Relaxed structures: Fm-3m Al(111) on P-3m1 MgAl2C2(0001)

13 cells of Al(111) on 9 of MgAl2C2(0001), with [13-4] along [11-20]; the film is strained by −0.4% and −0.4% in the plane and +0.5% along its normal. The learned potential PET-MAD placed the film on the substrate, for up to three pairs of terminations. DFT then relaxed up to 6 Å on each side of the interface, with the rest of the substrate held and the rest of the film rigid, and the same atoms of each slab alone.

The interface (Al150C72Mg36), relaxed in r2SCAN+rVV10:
258
Lattice="10.0986 0 0 -5.0493 8.7457 0 0 0 50.4" pbc="T T F"
Al 1.682 0.975 7.459
Al 5.049 0.975 7.459
Al 8.415 0.975 7.459
Al -0.001 3.891 7.459
Al 3.365 3.891 7.459
Al 6.732 3.891 7.459
Al -1.684 6.806 7.459
Al 1.682 6.806 7.459
Al 5.049 6.806 7.459
C 0 1.946 7.89
C 3.366 1.946 7.89
C 6.732 1.946 7.89
C -1.683 4.861 7.89
C 1.683 4.861 7.89
C 5.049 4.861 7.89
C -3.367 7.776 7.89
C 0 7.776 7.89
C 3.366 7.776 7.89
Mg 0.001 0.004 9.476
Mg 3.367 0.004 9.476
Mg 6.733 0.004 9.476
Mg -1.682 2.919 9.476
Mg 1.684 2.919 9.476
Mg 5.05 2.919 9.476
Mg -3.365 5.834 9.476
Mg 0.001 5.834 9.476
Mg 3.367 5.834 9.476
C 1.684 0.973 11.032
C 5.05 0.973 11.032
C 8.416 0.973 11.032
C 0.001 3.888 11.032
C 3.367 3.888 11.032
C 6.733 3.888 11.032
C -1.682 6.803 11.032
C 1.684 6.803 11.032
C 5.05 6.803 11.032
Al -0.001 1.945 11.493
Al 3.366 1.945 11.493
Al 6.732 1.945 11.493
Al -1.684 4.86 11.493
Al 1.682 4.86 11.493
Al 5.049 4.86 11.493
Al -3.367 7.775 11.493
Al -0.001 7.775 11.493
Al 3.366 7.775 11.493
Al 1.683 0.972 13.225
Al 5.049 0.972 13.225
Al 8.415 0.972 13.225
Al 0 3.887 13.225
Al 3.366 3.887 13.225
Al 6.732 3.887 13.225
Al -1.683 6.802 13.225
Al 1.683 6.802 13.225
Al 5.049 6.802 13.225
C 0 1.944 13.689
C 3.366 1.944 13.689
C 6.732 1.944 13.689
C -1.683 4.859 13.689
C 1.683 4.859 13.689
C 5.049 4.859 13.689
C -3.366 7.774 13.689
C 0 7.774 13.689
C 3.366 7.774 13.689
Mg 0 0 15.243
Mg 3.366 0 15.243
Mg 6.732 0 15.243
Mg -1.683 2.915 15.243
Mg 1.683 2.915 15.243
Mg 5.049 2.915 15.243
Mg -3.366 5.83 15.243
Mg 0 5.83 15.243
Mg 3.366 5.83 15.243
C 1.683 0.972 16.796
C 5.049 0.972 16.796
C 8.415 0.972 16.796
C 0 3.887 16.796
C 3.366 3.887 16.796
C 6.732 3.887 16.796
C -1.683 6.802 16.796
C 1.683 6.802 16.796
C 5.049 6.802 16.796
Al 0 1.944 17.261
Al 3.366 1.944 17.261
Al 6.732 1.944 17.261
Al -1.683 4.859 17.261
Al 1.683 4.859 17.261
Al 5.049 4.859 17.261
Al -3.366 7.774 17.261
Al 0 7.774 17.261
Al 3.366 7.774 17.261
Al 1.683 0.972 18.985
Al 5.049 0.972 18.985
Al 8.415 0.972 18.985
Al 0 3.887 18.985
Al 3.366 3.887 18.985
Al 6.732 3.887 18.985
Al -1.683 6.802 18.985
Al 1.683 6.802 18.985
Al 5.049 6.802 18.985
C 0 1.944 19.449
C 3.366 1.944 19.449
C 6.732 1.944 19.449
C -1.683 4.859 19.449
C 1.683 4.859 19.449
C 5.049 4.859 19.449
C -3.366 7.774 19.449
C 0 7.774 19.449
C 3.366 7.774 19.449
Mg 0 0 21.003
Mg 3.366 0 21.003
Mg 6.732 0 21.003
Mg -1.683 2.915 21.003
Mg 1.683 2.915 21.003
Mg 5.049 2.915 21.003
Mg -3.366 5.83 21.003
Mg 0 5.83 21.003
Mg 3.366 5.83 21.003
C 1.683 0.972 22.557
C 5.049 0.972 22.557
C 8.415 0.972 22.557
C 0 3.887 22.557
C 3.366 3.887 22.557
C 6.732 3.887 22.557
C -1.683 6.802 22.557
C 1.683 6.802 22.557
C 5.049 6.802 22.557
Al 0 1.944 23.021
Al 3.366 1.944 23.021
Al 6.732 1.944 23.021
Al -1.683 4.859 23.021
Al 1.683 4.859 23.021
Al 5.049 4.859 23.021
Al -3.366 7.774 23.021
Al 0 7.774 23.021
Al 3.366 7.774 23.021
Al 5.06 0.976 24.738
Al 3.365 3.875 24.739
Al 6.724 3.894 24.738
Al 1.683 0.968 24.775
Al 8.419 0.973 24.775
Al 0.003 3.889 24.756
Al -1.682 6.799 24.755
Al 1.679 6.803 24.755
Al 5.047 6.804 24.775
C 0.001 1.942 25.246
C 3.368 1.935 25.204
C 6.739 1.949 25.203
C -1.688 4.857 25.18
C 1.687 4.855 25.181
C 5.041 4.861 25.203
C -3.369 7.774 25.245
C 0.001 7.779 25.179
C 3.367 7.776 25.246
Mg 5.055 2.912 26.748
Mg 3.281 5.735 26.75
Mg -1.721 3.036 26.751
Mg 1.68 2.965 26.797
Mg -3.313 5.811 26.793
Mg 0.001 5.83 26.806
Mg -1.555 8.719 26.752
Mg 1.642 8.711 26.793
Mg 0.004 -0.001 26.857
C 5.041 0.953 28.223
C -0.026 3.924 28.207
C 3.364 3.908 28.228
C 6.757 3.878 28.222
C -1.631 6.806 28.2
C 1.67 6.758 28.2
C 8.393 0.895 28.577
C 1.639 1.034 28.571
C 5.137 6.812 28.572
Al 3.433 2.004 28.843
Al 6.655 1.961 28.841
Al -0.085 2.074 28.835
Al 5.078 4.777 28.836
Al 3.302 7.629 28.835
Al -3.199 7.785 28.836
Al -1.681 4.88 28.853
Al 1.667 4.853 28.856
Al 0.02 7.759 28.854
Al 8.447 0.739 30.7
Al 1.49 1.073 30.695
Al 5.231 6.941 30.697
Al -0.693 3.172 31.441
Al 2.658 6.567 31.428
Al 1.953 3.836 31.511
Al -2.728 5.162 31.503
Al -0.006 5.843 31.468
Al -1.969 7.777 31.459
Al 0.771 8.538 31.507
Al 3.924 1.801 31.57
Al 6.596 2.511 31.569
Al 4.636 4.46 31.569
Al -5.043 8.741 32.971
Al 8.217 1.958 33.749
Al 2.649 0.648 33.751
Al 5.442 1.328 33.831
Al 0.775 2.643 33.783
Al 3.469 3.365 33.839
Al 6.206 4.053 33.833
Al -1.175 4.704 33.806
Al 1.533 5.38 33.825
Al 4.27 6.118 33.778
Al -3.162 6.753 33.778
Al -0.409 7.399 33.812
Al 2.36 8.078 33.8
Al 4.259 0.203 36.105
Al 6.978 0.876 36.105
Al -0.402 1.548 36.105
Al 2.317 2.221 36.105
Al 5.036 2.894 36.105
Al 7.755 3.567 36.105
Al 0.375 4.239 36.105
Al 3.094 4.912 36.105
Al 5.813 5.585 36.105
Al -1.567 6.258 36.105
Al 1.152 6.93 36.105
Al 3.871 7.603 36.105
Al -3.509 8.276 36.105
Al 8.532 0.427 38.413
Al 1.152 1.1 38.413
Al 3.871 1.773 38.413
Al 6.59 2.445 38.413
Al -0.79 3.118 38.413
Al 1.929 3.791 38.413
Al 4.648 4.463 38.413
Al -2.732 5.136 38.413
Al -0.013 5.809 38.413
Al 2.706 6.482 38.413
Al 5.425 7.154 38.413
Al -1.955 7.827 38.413
Al 0.764 8.5 38.413
Al 2.709 0.647 40.717
Al 5.428 1.32 40.717
Al 8.147 1.992 40.717
Al 0.767 2.665 40.717
Al 3.486 3.338 40.717
Al 6.205 4.011 40.717
Al -1.175 4.683 40.717
Al 1.544 5.356 40.717
Al 4.263 6.029 40.717
Al -3.117 6.702 40.717
Al -0.398 7.374 40.717
Al 2.321 8.047 40.717
Al 5.04 8.72 40.717
Al 4.261 0.192 43.042
Al 6.98 0.865 43.042
Al -0.4 1.538 43.042
Al 2.319 2.21 43.042
Al 5.038 2.883 43.042
Al 7.756 3.556 43.042
Al 0.376 4.229 43.042
Al 3.095 4.901 43.042
Al 5.814 5.574 43.042
Al -1.565 6.247 43.042
Al 1.153 6.919 43.042
Al 3.872 7.592 43.042
Al -3.508 8.265 43.042

The strained slab of Fm-3m Al(111) alone (Al78), relaxed in r2SCAN+rVV10:
78
Lattice="10.0986 0 0 -5.0493 8.7457 0 0 0 25.6" pbc="T T F"
Al 8.553 0.464 7.041
Al 1.173 1.137 7.041
Al 3.892 1.809 7.041
Al 6.611 2.482 7.041
Al -0.769 3.155 7.041
Al 1.95 3.828 7.041
Al 4.669 4.5 7.041
Al -2.711 5.173 7.041
Al 0.008 5.846 7.041
Al 2.727 6.519 7.041
Al 5.446 7.191 7.041
Al -1.934 7.864 7.041
Al 0.785 8.537 7.041
Al 0.001 0.003 9.37
Al 2.72 0.676 9.37
Al 5.439 1.349 9.37
Al 8.157 2.021 9.37
Al 0.778 2.694 9.37
Al 3.496 3.367 9.37
Al 6.215 4.04 9.37
Al -1.165 4.712 9.37
Al 1.554 5.385 9.37
Al 4.273 6.058 9.37
Al -3.107 6.731 9.37
Al -0.388 7.403 9.37
Al 2.331 8.076 9.37
Al 4.279 0.226 11.646
Al 6.998 0.898 11.646
Al -0.382 1.571 11.646
Al 2.337 2.244 11.646
Al 5.056 2.917 11.646
Al 7.775 3.589 11.646
Al 0.395 4.262 11.646
Al 3.114 4.935 11.646
Al 5.833 5.608 11.646
Al -1.547 6.28 11.646
Al 1.172 6.953 11.646
Al 3.891 7.626 11.646
Al -3.489 8.299 11.646
Al 8.551 0.45 13.954
Al 1.172 1.123 13.954
Al 3.89 1.795 13.954
Al 6.609 2.468 13.954
Al -0.77 3.141 13.954
Al 1.948 3.813 13.954
Al 4.667 4.486 13.954
Al -2.712 5.159 13.954
Al 0.006 5.832 13.954
Al 2.725 6.505 13.954
Al 5.444 7.177 13.954
Al -1.936 7.85 13.954
Al 0.783 8.523 13.954
Al 2.729 0.67 16.258
Al 5.448 1.342 16.258
Al 8.166 2.015 16.258
Al 0.787 2.688 16.258
Al 3.506 3.361 16.258
Al 6.224 4.033 16.258
Al -1.155 4.706 16.258
Al 1.563 5.379 16.258
Al 4.282 6.052 16.258
Al -3.097 6.724 16.258
Al -0.379 7.397 16.258
Al 2.34 8.07 16.258
Al -5.04 8.742 16.258
Al 4.28 0.215 18.583
Al 6.999 0.887 18.583
Al -0.381 1.56 18.583
Al 2.338 2.233 18.583
Al 5.057 2.906 18.583
Al 7.776 3.578 18.583
Al 0.396 4.251 18.583
Al 3.115 4.924 18.583
Al 5.834 5.597 18.583
Al -1.546 6.269 18.583
Al 1.173 6.942 18.583
Al 3.892 7.615 18.583
Al -3.488 8.288 18.583
